Relaxed surfaces of Re3Pt9B4 (P-62m)

Miller indices refer to the conventional cell with roughly a = 4.9 Å, c = 20.9 Å. A slab's termination, or an adsorbate's site, needn't be the most stable one. Unless it was free, the lattice is the bulk crystal's, which may come from another functional.

A (0001) slab (8 B, 18 Pt and 6 Re atoms), relaxed in r2SCAN with the first 16 atoms held:
32
Lattice="4.8723 0 0 -2.4362 4.2196 0 0 0 32.9695" pbc="T T F"
Pt 3.276 0 12.567
Pt 0.798 1.383 12.567
Pt -1.638 2.837 12.567
B 2.436 1.407 13.909
B 0 2.813 13.909
Pt 3.204 0 15.448
Pt 0.834 1.445 15.448
Pt -1.602 2.774 15.448
Re 1.574 0 17.734
Re -0.787 1.363 17.734
Re 1.649 2.856 17.734
B 2.436 1.407 19.138
B 0 2.813 19.138
Re 1.574 0 20.542
Re -0.787 1.363 20.542
Re 1.649 2.856 20.542
Pt 1.648 0 7.213
Pt -0.824 1.427 7.213
Pt 1.612 2.792 7.213
B 2.436 1.407 8.641
B 0 2.813 8.641
Pt 1.621 0 10.122
Pt -0.81 1.404 10.122
Pt 1.626 2.816 10.122
Pt 3.196 0 22.815
Pt 0.838 1.452 22.815
Pt -1.598 2.767 22.815
B 2.436 1.407 24.412
B 0 2.813 24.412
Pt 3.25 0 25.756
Pt 0.811 1.405 25.756
Pt -1.625 2.814 25.756
